Relaxed structures: Pa-3 SrN2O6(100) on P4/nmm CaHI(001)

1 cell of SrN2O6(100) on 4 of CaHI(001), with [001] along [100]; the film is strained by +4.4% and +4.4% in the plane and +0.5% along its normal. The learned potential PET-MAD placed the film on the substrate, for up to three pairs of terminations. DFT then relaxed up to 6 Å on each side of the interface, with the rest of the substrate held and the rest of the film rigid, and the same atoms of each slab alone.

The strained slab of Pa-3 SrN2O6(100) alone (20 N, 60 O and 10 Sr atoms), relaxed in r2SCAN+rVV10:
90
Lattice="8.0232 0 0 0 8.0232 0 0 0 32" pbc="T T F"
O 1.251 7.82 6.656
O 2.646 1.468 6.807
O 5.191 7.947 6.751
O 6.62 6.314 6.922
N 2.163 0.41 7.24
N 6.163 7.403 7.305
O 2.604 7.956 8.341
O 6.696 7.988 8.307
O 7.03 3.739 8.445
O 2.922 4.128 8.387
Sr 4.64 1.802 8.501
Sr 0.65 6.053 8.523
N 3.436 4.661 9.394
N 7.467 3.204 9.487
O 4.475 4.175 9.908
O 2.921 5.683 9.906
O 6.902 2.196 9.977
O 0.46 3.677 10.059
O 4.489 0.161 10.529
O 2.918 1.659 10.623
O 6.875 6.166 10.63
O 0.442 7.642 10.596
N 3.424 0.59 11.047
N 7.387 7.218 11.087
O 6.843 7.844 12.012
O 2.882 7.978 11.969
Sr 0.629 1.879 12.078
Sr 4.629 5.896 12.076
O 6.143 3.758 12.187
O 2.475 4.23 12.216
N 5.881 3.09 13.213
N 1.915 4.6 13.278
O 6.671 2.244 13.665
O 4.787 3.26 13.794
O 1.018 3.897 13.824
O 2.235 5.696 13.825
O 2.246 1.681 14.184
O 4.766 7.26 14.224
O 1.011 7.914 14.183
O 6.676 6.257 14.364
N 1.912 0.589 14.725
N 5.864 7.097 14.798
O 2.472 0.23 15.79
O 6.136 7.77 15.812
Sr 4.633 1.894 15.94
Sr 0.631 5.9 15.934
O 6.792 3.541 16.088
O 3.119 4.035 16.068
N 7.366 3.191 17.147
N 3.396 4.7 17.088
O 2.598 5.546 17.536
O 7.041 2.109 17.702
O 0.241 3.895 17.679
O 4.495 4.524 17.657
O 7.025 6.097 18.013
O 4.485 0.511 18.079
O 0.216 7.898 18.052
O 2.602 1.533 18.207
N 7.341 7.187 18.593
N 3.392 0.687 18.66
O 3.13 0.019 19.685
O 6.788 7.557 19.655
Sr 0.629 1.879 19.804
Sr 4.629 5.896 19.802
O 6.143 3.758 19.913
O 2.475 4.23 19.942
N 5.716 3.133 20.9
N 1.866 4.709 20.902
O 6.29 2.088 21.289
O 0.786 4.199 21.287
O 4.7 3.554 21.506
O 2.33 5.713 21.499
O 0.717 0.152 21.889
O 2.364 1.556 21.919
O 6.33 6.108 21.99
O 4.777 7.612 22.01
N 1.749 0.603 22.453
N 5.791 7.103 22.53
O 2.154 0.104 23.512
Sr 4.576 1.912 23.48
Sr 0.493 5.708 23.466
O 6.643 3.748 23.618
O 6.275 7.595 23.574
O 2.398 3.739 23.7
N 2.986 4.336 24.654
N 7.008 3.354 24.775
O 2.572 5.447 25.023
O 6.538 2.304 25.223
O 3.971 3.791 25.18
O 7.828 4.048 25.402
